Relaxed structures from a DFT study of an N dangling bond (backed by two Si) near the interface of nitrided SiO2 on Si(001)

They can include metastable forms and reference structures, such as a clean host or a free molecule. Learned potentials proposed many of the starting structures, and made any amorphous part.

A reaction's end (H5N9O79Si169, charge +1, net moment 1 μB), relaxed in r2SCAN:
262
Lattice="12.1738 0 0 0 12.1738 0 0.1774 0.0424 29.7856" pbc="T T T"
O 0.747 5.759 0.133
O 4.864 9.843 0.173
O 7.218 2.583 0.315
Si 10.699 11.721 0.323
Si 1.616 0.279 0.357
Si 8.766 3.045 0.547
Si 4.033 5.377 0.542
O 1.295 3.398 0.635
Si 10.77 7.879 0.587
Si 6.362 10.363 0.6
Si 5.782 1.908 0.656
Si 8.488 6.994 0.719
Si 3.414 9.275 0.711
Si 0.078 6.338 1.554
Si 9.797 1.258 1.738
Si 1.415 2.204 1.747
Si 10.942 9.874 1.809
Si 4.857 3.665 1.904
Si 8.612 4.962 1.886
Si 3.756 7.284 1.874
Si 7.35 8.641 1.905
Si 6.104 0.033 2.006
Si 2.42 10.933 1.968
Si 11.647 1.838 3.1
Si 10.56 5.438 3.085
Si 1.839 6.755 3.121
Si 8.029 0.614 3.213
Si 3.084 2.967 3.249
Si 6.741 4.319 3.194
Si 5.555 7.917 3.238
Si 9.166 9.284 3.243
Si 0.593 10.304 3.242
Si 4.242 11.636 3.298
Si 9.857 7.322 4.45
Si 0.036 0.026 4.538
Si 7.378 2.473 4.54
Si 11.057 3.649 4.524
Si 2.431 4.883 4.489
Si 6.149 6.103 4.602
Si 1.253 8.504 4.588
Si 4.901 9.755 4.576
Si 3.7 1.245 4.692
Si 8.578 11.026 4.664
Si 9.211 3.078 5.89
Si 0.663 4.277 5.913
Si 4.271 5.487 5.881
Si 8.026 6.72 5.869
Si 11.601 7.918 5.92
Si 3.085 9.134 5.929
Si 6.724 10.379 5.943
Si 1.838 0.619 5.957
Si 5.575 1.856 5.951
Si 10.429 11.611 5.963
Si 6.14 0.021 7.315
Si 9.804 1.268 7.293
Si 1.261 2.469 7.299
Si 4.915 3.688 7.28
Si 8.601 4.905 7.267
Si 0.048 6.101 7.283
Si 3.692 7.301 7.282
Si 7.376 8.531 7.261
Si 11.019 9.751 7.293
Si 2.472 10.956 7.293
Si 7.984 0.628 8.642
Si 3.094 3.071 8.649
Si 6.753 4.312 8.623
Si 5.537 7.915 8.62
Si 9.183 9.148 8.641
Si 4.3 11.579 8.646
Si 11.619 1.869 8.661
Si 10.408 5.515 8.65
Si 1.87 6.707 8.653
Si 0.668 10.337 8.662
Si 3.683 1.232 9.993
Si 7.366 2.467 9.967
Si 11.029 3.704 10.01
Si 2.507 4.902 10.03
Si 6.151 6.122 10.023
Si 9.787 7.334 10.025
Si 1.261 8.514 10.04
Si 4.901 9.735 9.992
Si 8.577 10.969 10.003
Si 0.06 12.187 9.985
Si 5.528 1.855 11.3
Si 9.191 3.095 11.325
Si 6.73 10.346 11.334
Si 10.421 11.57 11.338
Si 1.871 0.606 11.367
Si 0.682 4.288 11.384
Si 4.327 5.544 11.406
Si 7.971 6.721 11.4
Si 11.6 7.932 11.409
Si 3.085 9.127 11.395
Si 9.837 1.261 12.624
Si 6.081 12.185 12.636
Si 1.309 2.444 12.716
Si 4.986 3.678 12.68
Si 8.586 4.874 12.746
Si 7.34 8.555 12.747
Si 12.217 6.094 12.757
Si 3.712 7.359 12.829
Si 10.996 9.778 12.764
Si 2.423 10.942 12.751
Si 7.958 0.663 13.855
Si 11.648 1.817 14.044
Si 3.189 3.057 14.019
Si 4.269 11.56 14.04
Si 6.771 4.253 14.115
Si 10.416 5.42 14.127
Si 1.828 6.736 14.149
Si 9.156 9.184 14.103
Si 5.566 7.981 14.202
Si 0.611 10.358 14.197
Si 8.526 11.135 15.308
Si 3.756 1.231 15.383
Si 7.409 2.362 15.362
Si 2.523 4.842 15.365
Si 9.79 7.291 15.375
Si 12.185 0.053 15.533
Si 11.042 3.57 15.491
Si 6.166 6.05 15.496
Si 1.178 8.525 15.598
Si 4.96 9.888 15.555
Si 5.755 1.289 16.629
Si 1.865 0.919 16.742
Si 9.366 2.415 16.678
Si 0.881 3.871 16.714
Si 4.17 5.821 16.732
Si 7.932 6.975 16.729
Si 6.616 11.23 16.702
Si 10.112 12.178 16.699
Si 3.185 8.894 16.809
Si 11.377 8.073 16.889
H 10.79 9.441 16.935
O 3.707 7.36 17.02
O 7.255 8.493 17.013
O 1.39 2.407 17.28
H 5.578 1.856 17.992
O 0.726 4.894 17.969
O 2.333 12.152 18.005
O 9.019 3.219 18.108
O 4.227 5.167 18.226
N 9.959 11.342 18.244
N 3.006 9.489 18.448
O 0.414 10.483 18.378
N 7.182 10.805 18.359
Si 7.04 9.1 18.521
Si 1.953 10.798 18.821
Si 8.41 6.687 19.027
O 5.565 8.723 19.021
Si 8.472 11.666 19.104
Si 11.193 7.468 19.246
Si 11.199 10.583 19.211
O 8.194 1.095 19.287
O 8.135 8.282 19.415
Si 8.38 2.697 19.511
Si 0.841 5.225 19.548
O 7.141 5.841 19.544
Si 4.071 8.739 19.614
Si 3.807 5.592 19.744
N 9.95 6.206 19.674
O 0.431 6.794 19.73
O 6.904 3.288 19.884
O 3.706 7.195 19.951
O 2.341 4.977 20.087
N 10.97 9.021 20.051
O 11.881 4.343 20.295
O 1.961 11.034 20.417
O 11.336 11.708 20.392
Si 6.545 4.73 20.547
O 8.76 11.149 20.618
Si 10.363 4.797 20.703
O 4.947 4.925 20.684
N 9.393 3.298 20.797
O 4.051 9.63 20.973
Si 10.087 11.674 21.43
Si 2.918 10.583 21.642
Si 10.74 9.013 21.79
O 7.341 4.991 21.938
O 9.821 0.896 22.1
O 10.481 5.344 22.246
O 9.432 8.184 22.244
Si 9.306 2.401 22.313
O 3.473 11.951 22.294
O 10.489 10.494 22.432
O 12.045 8.467 22.582
O 2.17 9.713 22.766
O 7.839 2.243 23.03
O 5.844 0.509 23.081
O 10.374 3.012 23.344
Si 7.047 5.644 23.387
Si 10.987 4.49 23.533
O 5.45 5.524 23.473
O 7.432 7.21 23.541
Si 4.304 0.325 23.552
O 0.421 4.44 23.601
Si 0.951 9.102 23.612
Si 8.742 8.16 23.721
Si 6.985 1.23 23.982
O 2.896 5.237 24
O 3.852 1.78 24.146
O 8.388 9.645 24.298
O 7.792 4.776 24.536
O 7.922 0.076 24.569
Si 4.368 5.429 24.637
O 1.434 7.906 24.586
O 0.368 10.264 24.563
Si 1.57 4.638 24.708
H 9.657 7.526 24.663
O 4.148 11.406 24.738
O 10.376 5.04 24.922
Si 8.732 10.991 25.146
O 10.288 11.446 25.086
O 6.184 1.957 25.236
Si 4.627 2.461 25.429
O 1.871 3.289 25.541
O 4.656 4.082 25.495
O 4.508 6.788 25.505
Si 8.975 4.638 25.639
Si 11.662 10.911 25.734
O 1.096 5.648 25.857
Si 0.896 7.221 25.949
O 5.354 9.389 25.882
Si 4.353 10.653 26.134
O 9.053 3.136 26.245
O 11.498 7.44 26.218
Si 5.258 7.864 26.457
O 0.356 12.05 26.483
O 2.971 10.006 26.709
O 8.359 10.756 26.703
O 6.736 7.36 26.795
N 3.769 2.04 26.89
O 8.709 5.642 26.857
O 11.258 9.882 26.909
Si 2.287 2.929 27.065
O 1.691 7.776 27.23
O 4.854 11.741 27.248
O 9.213 8.192 27.257
Si 10.812 8.4 27.313
O 10.797 1.485 27.482
Si 8.143 7.006 27.48
Si 9.393 2.262 27.572
H 7.266 1.336 27.712
O 1.156 2.017 27.738
Si 2.861 8.739 27.723
Si 12.245 0.841 27.751
N 8.228 1.047 27.84
O 4.293 7.963 27.763
Si 4.207 0.842 28.035
O 2.337 4.241 28.043
Si 8.438 11.548 28.11
O 9.534 3.308 28.827
O 11.348 8.087 28.795
O 9.855 11.333 28.897
O 2.949 0.404 28.967
O 5.339 1.478 29.007
O 7.293 10.852 29.023
O 7.926 6.792 29.057
H 5.127 5.62 29.175
O 2.554 9.189 29.235
N 0.213 0.102 29.341
Si 2.091 4.692 29.595

A reaction's end (H5N9O79Si169, charge +1, net moment 1 μB), relaxed in r2SCAN:
262
Lattice="12.1738 0 0 0 12.1738 0 0.1774 0.0424 29.7856" pbc="T T T"
O 0.733 5.776 0.111
O 4.858 9.836 0.16
Si 1.616 0.288 0.313
Si 10.703 11.685 0.272
Si 5.713 2.211 0.488
O 7.257 2.517 0.468
Si 8.817 3.035 0.528
Si 4.004 5.472 0.515
Si 10.769 7.891 0.577
Si 6.376 10.306 0.552
O 1.315 3.441 0.655
Si 8.498 6.983 0.705
Si 3.401 9.297 0.7
Si 0.073 6.345 1.539
H 5.475 1.047 1.568
Si 9.835 1.237 1.696
Si 1.424 2.203 1.714
Si 10.951 9.876 1.809
Si 4.831 3.8 1.909
Si 8.635 4.953 1.873
Si 3.739 7.329 1.89
Si 7.353 8.618 1.907
Si 2.413 10.948 1.958
Si 6.171 11.966 2.182
Si 11.664 1.822 3.084
Si 10.569 5.44 3.084
Si 1.83 6.744 3.118
Si 8.091 0.63 3.222
Si 3.091 2.946 3.226
Si 6.766 4.334 3.188
Si 5.56 7.903 3.247
Si 9.174 9.279 3.238
Si 0.601 10.291 3.242
Si 4.213 11.553 3.377
Si 9.86 7.319 4.449
Si 0.047 0.017 4.533
Si 7.375 2.473 4.531
Si 11.067 3.637 4.507
Si 2.438 4.864 4.479
Si 6.154 6.094 4.61
Si 1.254 8.49 4.592
Si 4.899 9.694 4.633
Si 3.72 1.235 4.689
Si 8.591 11.015 4.668
Si 9.218 3.073 5.878
Si 0.668 4.262 5.906
Si 4.274 5.471 5.881
Si 8.033 6.715 5.872
Si 11.602 7.91 5.923
Si 1.847 0.614 5.952
Si 5.586 1.847 5.956
Si 3.072 9.097 5.962
Si 6.736 10.369 5.956
Si 10.442 11.604 5.966
Si 6.147 0.012 7.319
Si 9.806 1.262 7.286
Si 1.267 2.459 7.297
Si 4.92 3.677 7.282
Si 8.607 4.896 7.263
Si 0.053 6.088 7.278
Si 3.692 7.27 7.3
Si 7.386 8.521 7.269
Si 11.025 9.743 7.296
Si 2.478 10.949 7.294
Si 7.991 0.621 8.642
Si 6.759 4.302 8.622
Si 10.414 5.504 8.648
Si 5.542 7.902 8.623
Si 9.191 9.14 8.647
Si 4.305 11.569 8.648
Si 11.622 1.86 8.657
Si 3.098 3.059 8.651
Si 1.868 6.687 8.662
Si 0.673 10.331 8.664
Si 3.686 1.222 9.994
Si 7.37 2.459 9.967
Si 11.033 3.694 10.009
Si 2.509 4.886 10.036
Si 6.157 6.111 10.023
Si 9.795 7.323 10.025
Si 1.265 8.505 10.039
Si 4.905 9.724 9.992
Si 8.582 10.961 10.004
Si 0.062 12.18 9.986
Si 5.532 1.847 11.3
Si 9.196 3.088 11.325
Si 6.732 10.339 11.334
Si 10.424 11.563 11.34
Si 1.873 0.598 11.367
Si 0.685 4.276 11.388
Si 4.332 5.534 11.407
Si 7.977 6.713 11.401
Si 11.604 7.925 11.41
Si 3.088 9.119 11.396
Si 9.841 1.254 12.626
Si 6.083 12.177 12.635
Si 1.311 2.433 12.718
Si 4.99 3.669 12.68
Si 8.591 4.866 12.745
Si 7.345 8.549 12.745
Si 12.221 6.086 12.756
Si 3.716 7.351 12.827
Si 11 9.771 12.765
Si 2.425 10.934 12.751
Si 7.959 0.657 13.853
Si 11.651 1.81 14.047
Si 3.193 3.048 14.019
Si 4.27 11.555 14.04
Si 6.775 4.247 14.116
Si 10.419 5.414 14.13
Si 9.157 9.179 14.104
Si 1.832 6.729 14.15
Si 5.568 7.976 14.202
Si 0.612 10.352 14.198
Si 8.528 11.131 15.308
Si 3.759 1.224 15.385
Si 7.413 2.356 15.36
Si 2.528 4.835 15.361
Si 9.793 7.286 15.375
Si 12.187 0.046 15.535
Si 11.046 3.565 15.49
Si 6.172 6.047 15.494
Si 1.179 8.519 15.596
Si 4.964 9.884 15.554
Si 5.758 1.287 16.63
Si 1.867 0.912 16.744
Si 9.369 2.411 16.679
Si 0.886 3.867 16.716
Si 4.174 5.817 16.732
Si 7.935 6.976 16.734
Si 6.618 11.229 16.704
Si 10.114 12.173 16.702
Si 3.186 8.891 16.81
Si 11.378 8.071 16.892
H 10.792 9.441 16.921
O 3.71 7.356 17.009
O 7.256 8.493 17.011
O 1.392 2.402 17.279
H 5.581 1.856 17.992
O 0.735 4.896 17.963
O 2.333 12.145 18.003
O 9.017 3.222 18.1
O 4.228 5.164 18.224
N 9.959 11.337 18.243
N 3.005 9.483 18.446
O 0.411 10.475 18.374
N 7.184 10.805 18.358
Si 7.041 9.101 18.521
Si 1.949 10.791 18.821
Si 8.411 6.688 19.032
O 5.563 8.725 19.015
Si 8.474 11.669 19.105
Si 11.199 10.578 19.215
O 8.196 1.098 19.275
Si 11.192 7.469 19.252
O 8.135 8.283 19.415
Si 8.381 2.702 19.508
Si 0.843 5.226 19.546
O 7.14 5.841 19.539
Si 4.072 8.74 19.616
Si 3.81 5.59 19.745
N 9.952 6.208 19.672
O 0.433 6.796 19.724
O 6.905 3.291 19.879
O 3.71 7.194 19.945
O 2.343 4.977 20.084
N 10.967 9.02 20.055
O 11.882 4.343 20.285
O 1.956 11.025 20.415
O 11.339 11.706 20.388
Si 6.549 4.732 20.55
O 8.761 11.155 20.617
Si 10.366 4.798 20.703
O 4.949 4.923 20.681
N 9.396 3.303 20.787
O 4.05 9.633 20.97
Si 10.091 11.679 21.43
Si 2.915 10.584 21.643
Si 10.734 9.016 21.799
O 7.343 5.001 21.936
O 9.838 0.908 22.085
O 10.487 5.349 22.24
Si 9.31 2.406 22.307
O 9.425 8.19 22.252
O 3.464 11.958 22.284
O 10.488 10.5 22.431
O 12.043 8.476 22.587
O 2.171 9.711 22.765
O 7.839 2.244 22.998
O 5.835 0.522 23.054
O 10.377 3.02 23.335
Si 7.047 5.648 23.391
Si 4.302 0.338 23.538
Si 10.982 4.498 23.537
O 5.447 5.527 23.467
O 7.423 7.218 23.541
O 0.418 4.448 23.6
Si 0.945 9.121 23.618
Si 8.732 8.17 23.733
Si 6.985 1.235 23.96
O 2.89 5.243 23.998
O 3.843 1.789 24.137
O 8.38 9.648 24.314
O 7.912 0.071 24.529
O 7.791 4.781 24.533
O 0.368 10.3 24.548
Si 4.364 5.435 24.631
O 1.421 7.928 24.598
Si 1.564 4.645 24.709
H 9.65 7.526 24.666
O 4.15 11.414 24.724
O 10.368 5.05 24.917
O 10.27 11.452 25.077
O 6.187 1.984 25.189
Si 8.71 11.005 25.166
Si 4.641 2.47 25.409
O 1.859 3.295 25.545
O 4.645 4.091 25.494
O 4.504 6.791 25.502
Si 8.972 4.623 25.644
Si 11.649 10.94 25.722
O 1.095 5.658 25.857
O 5.347 9.387 25.861
Si 0.884 7.23 25.954
Si 4.356 10.654 26.115
O 9.049 3.135 26.238
O 11.489 7.442 26.23
Si 5.256 7.869 26.449
O 0.328 12.092 26.466
O 2.97 10.013 26.694
O 8.338 10.783 26.713
O 8.707 5.657 26.844
O 6.73 7.369 26.801
N 3.785 2.046 26.873
O 11.28 9.892 26.89
Si 2.303 2.929 27.057
O 1.688 7.779 27.235
O 4.862 11.732 27.236
O 9.21 8.207 27.264
Si 10.806 8.425 27.308
O 10.852 1.64 27.493
Si 8.146 7.014 27.47
Si 9.323 2.229 27.585
Si 12.23 0.891 27.733
Si 2.857 8.75 27.71
O 1.221 1.996 27.771
O 4.29 7.975 27.757
N 8.227 1.077 27.94
Si 4.214 0.834 27.997
O 2.357 4.247 28.038
Si 8.423 11.646 28.106
O 9.479 3.37 28.807
O 11.349 8.118 28.794
O 9.853 11.241 28.902
O 2.981 0.372 28.958
O 5.307 1.502 29.008
O 7.309 10.839 29.029
O 7.926 6.794 29.053
H 5.138 5.684 29.176
O 2.548 9.2 29.226
N 0.216 0.099 29.316
Si 2.084 4.718 29.574
